Relaxed surfaces of YTa3N6 (P21/m)

Miller indices refer to the conventional cell with roughly a = 8.7 Å, b = 3.1 Å, c = 8.9 Å, beta = 107.8°. A slab's termination, or an adsorbate's site, needn't be the most stable one. Unless it was free, the lattice is the bulk crystal's, which may come from another functional.

A (10-3) slab (48 N, 24 Ta and 8 Y atoms), relaxed in r2SCAN:
80
Lattice="3.1508 0 0 0 24.4166 0 0 0 26.7158" pbc="T T F"
N 0.788 8.63 7.832
N 2.363 5.674 7.898
N 2.363 11.446 8.045
N 0.788 20.721 8.029
N 0.788 23.442 8.495
Ta 0.788 6.74 8.615
N 0.788 2.776 8.67
Ta 2.363 21.863 8.653
Ta 2.363 9.46 8.787
Y 2.363 0.747 8.981
Ta 0.788 12.248 8.95
N 2.363 13.975 9.036
Y 0.788 15.673 8.976
Ta 2.363 4.036 9.139
N 2.363 17.605 9.118
Ta 0.788 19.056 9.39
N 2.363 7.708 9.893
N 2.363 20.228 9.929
N 0.788 5.247 10.042
N 0.788 10.362 10.036
N 2.363 22.449 10.674
N 0.788 0.816 10.892
N 0.788 12.719 10.901
N 0.788 15.465 11.137
N 2.363 3.338 11.229
Ta 2.363 13.902 11.411
N 0.788 18.912 11.5
Ta 0.788 23.312 11.553
Y 0.788 7.772 11.738
Ta 2.363 20.449 11.916
Ta 0.788 4.585 11.973
Y 2.363 17.089 11.974
Ta 0.788 10.931 12.141
Ta 2.363 1.577 12.227
N 2.363 5.935 12.316
N 2.363 9.526 12.382
N 2.363 12.25 12.716
N 0.788 21.506 12.736
N 2.363 24.009 12.872
N 2.363 14.8 13.316
N 0.788 2.014 13.4
N 0.788 17.222 13.844
N 0.788 4.565 14
N 2.363 19.725 13.98
N 0.788 7.288 14.334
N 0.788 10.88 14.4
Ta 0.788 15.237 14.489
Ta 2.363 5.884 14.575
Ta 2.363 12.229 14.743
Y 0.788 24.142 14.742
Ta 0.788 20.782 14.799
Y 2.363 9.043 14.977
Ta 2.363 17.919 15.163
N 2.363 22.32 15.216
Ta 0.788 2.912 15.305
N 0.788 13.476 15.487
N 2.363 1.349 15.579
N 2.363 4.095 15.814
N 2.363 15.998 15.824
N 0.788 18.782 16.042
N 2.363 6.452 16.68
N 2.363 11.568 16.674
N 0.788 9.107 16.823
N 0.788 21.003 16.786
Ta 2.363 22.175 17.326
Ta 0.788 12.778 17.577
N 0.788 23.626 17.598
Y 2.363 1.141 17.739
N 0.788 2.839 17.68
Y 0.788 16.067 17.734
Ta 2.363 4.566 17.765
Ta 0.788 7.355 17.929
N 2.363 14.039 18.046
Ta 2.363 10.074 18.101
Ta 0.788 19.368 18.062
N 2.363 17.789 18.221
N 0.788 5.368 18.671
N 2.363 20.51 18.687
N 0.788 11.14 18.818
N 2.363 8.185 18.884

A (10-2) slab (36 N, 18 Ta and 6 Y atoms), relaxed in r2SCAN with the first 20 atoms held:
60
Lattice="3.1508 0 0 0 16.6751 0 0 0 26.8696" pbc="T T F"
Ta 0.788 13.611 11.971
N 2.363 5.853 12.051
Y 0.788 10.338 12.071
N 2.363 14.941 12.221
N 0.788 3.309 12.321
N 2.363 12.205 12.399
N 2.363 0.69 12.538
Ta 0.788 7.071 12.702
N 2.363 8.564 12.748
Ta 0.788 1.57 13.407
Ta 2.363 4.318 13.463
N 0.788 13.999 14.121
Ta 2.363 15.492 14.168
N 0.788 5.198 14.332
N 2.363 2.579 14.549
N 0.788 10.359 14.471
N 0.788 7.623 14.649
N 0.788 0.035 14.818
Y 2.363 12.226 14.798
Ta 2.363 8.952 14.899
N 2.363 5.45 7.71
N 2.363 13.39 7.752
N 2.363 2.716 7.909
Ta 0.788 4.283 7.918
Y 0.788 0.975 7.989
N 0.788 10.676 8.017
N 2.363 15.983 8.38
N 2.363 7.927 8.454
Ta 0.788 14.321 8.541
Ta 2.363 11.632 8.87
Ta 0.788 8.985 9.061
Ta 2.363 6.338 9.726
N 0.788 4.653 9.784
N 0.788 12.687 9.924
N 0.788 1.152 10.193
N 2.363 10.042 10.233
N 0.788 15.1 10.4
Y 2.363 2.912 10.55
N 0.788 7.375 10.519
Ta 2.363 16.331 10.661
Ta 0.788 6.233 16.209
Y 0.788 2.976 16.32
N 2.363 15.189 16.351
N 2.363 7.463 16.47
N 0.788 12.522 16.637
N 2.363 4.736 16.677
N 2.363 9.877 16.946
N 2.363 1.235 17.086
Ta 0.788 16.226 17.143
Ta 2.363 13.579 17.808
Ta 0.788 10.931 18
Ta 2.363 8.243 18.328
N 0.788 14.637 18.416
N 0.788 6.581 18.49
Y 2.363 4.913 18.881
N 2.363 11.887 18.853
Ta 2.363 1.605 18.952
N 0.788 3.172 18.96
N 0.788 9.173 19.118
N 0.788 0.439 19.16

A (10-1) slab (24 N, 12 Ta and 4 Y atoms), relaxed in r2SCAN with the first 15 atoms held:
40
Lattice="3.1508 0 0 0 10.2719 0 0 0 29.6259" pbc="T T F"
N 0.788 2.57 12.633
Ta 2.363 8.774 12.598
N 0.788 7.463 12.931
Ta 2.363 3.967 13.245
N 0.788 5.13 13.663
N 2.363 0.286 13.932
Ta 0.788 1.449 14.35
N 2.363 8.225 14.664
N 2.363 2.846 14.962
Ta 0.788 6.913 14.997
N 2.363 5.817 15.977
Ta 2.363 9.544 16.199
N 0.788 0.651 16.276
Y 0.788 3.986 16.465
N 0.788 8.17 16.784
N 2.363 2.855 7.675
Ta 0.788 1.698 8.282
N 2.363 0.258 8.777
N 0.788 5.375 9.083
Ta 2.363 4.223 9.229
Y 0.788 8.909 9.571
N 0.788 2.624 9.907
N 2.363 7.52 10.685
Y 2.363 1.415 11.279
N 2.363 4.785 11.285
Ta 0.788 6.165 11.383
N 0.788 9.874 11.568
N 2.363 2.59 17.837
Y 2.363 6.829 18.158
N 2.363 10.129 18.311
N 0.788 5.056 18.444
Ta 0.788 1.317 18.547
Ta 2.363 3.985 19.575
N 0.788 7.882 19.613
N 0.788 2.826 20.008
Ta 2.363 9.41 20.306
N 0.788 0.291 20.46
N 2.363 5.558 20.855
Ta 0.788 6.901 21.244
N 2.363 8.078 21.857

A (001) slab (48 N, 24 Ta and 8 Y atoms), relaxed in r2SCAN with the first 40 atoms held:
80
Lattice="6.3016 0 0 0 8.5313 0 0 0 32.1909" pbc="T T F"
N 2.363 2.832 12.134
N 5.514 2.832 12.134
N 0.788 6.536 12.474
N 3.938 6.536 12.474
Y 2.363 8.408 12.788
Y 5.514 8.408 12.788
N 2.363 4.762 13.635
N 5.514 4.762 13.635
N 0.788 1.32 14.016
N 3.938 1.32 14.016
Ta 2.363 2.75 14.359
Ta 5.514 2.75 14.359
Ta 0.788 5.781 14.524
Ta 3.938 5.781 14.524
N 2.363 7.211 14.867
N 5.514 7.211 14.867
N 0.788 3.77 15.248
N 3.938 3.77 15.248
Y 0.788 0.123 16.095
Y 3.938 0.123 16.095
N 2.363 1.995 16.41
N 5.514 1.995 16.41
N 0.788 5.7 16.75
N 3.938 5.7 16.75
Ta 0.788 3.259 17.206
Ta 3.938 3.259 17.206
Ta 2.363 6.018 17.944
Ta 5.514 6.018 17.944
N 2.363 8.068 17.889
N 5.514 8.068 17.889
N 2.363 3.98 18.384
N 5.514 3.98 18.384
N 0.788 1.867 18.945
N 3.938 1.867 18.945
N 0.788 6.31 19.44
N 3.938 6.31 19.44
Ta 0.788 8.36 19.385
Ta 3.938 8.36 19.385
Ta 2.363 2.588 20.122
Ta 5.514 2.588 20.122
N 2.441 5.165 8.008
N 5.436 5.165 8.008
Y 3.938 3.345 8.081
N 0.788 8 8.362
N 3.938 8.111 8.358
Ta 0.788 5.92 8.82
Ta 3.938 6.155 8.905
N 2.401 2.199 9.402
N 5.476 2.199 9.402
Ta 2.331 0.112 9.474
Ta 5.546 0.112 9.474
N 2.359 6.781 10.229
N 5.518 6.781 10.229
N 3.938 4.555 10.449
N 0.788 4.605 10.483
Ta 0.788 2.523 10.627
N 0.788 0.541 10.981
N 3.938 0.486 11.045
Ta 3.938 2.46 11.06
Ta 2.366 5.292 11.661
Ta 5.511 5.292 11.661
N 2.35 0.018 20.655
N 5.527 0.018 20.655
N 0.788 3.826 20.984
N 3.938 3.922 21.081
Y 2.374 5.777 21.228
Y 5.503 5.777 21.228
N 2.424 2.019 22.012
N 5.453 2.019 22.012
N 3.938 7.189 22.555
N 0.788 6.949 22.677
Ta 2.435 0.128 22.762
Ta 5.442 0.128 22.762
Ta 0.788 2.847 22.871
Ta 3.938 3.121 23.014
N 0.788 0.92 23.72
N 2.27 4.148 23.652
N 5.607 4.148 23.652
N 3.938 1.087 23.759
Y 0.788 5.591 24.356
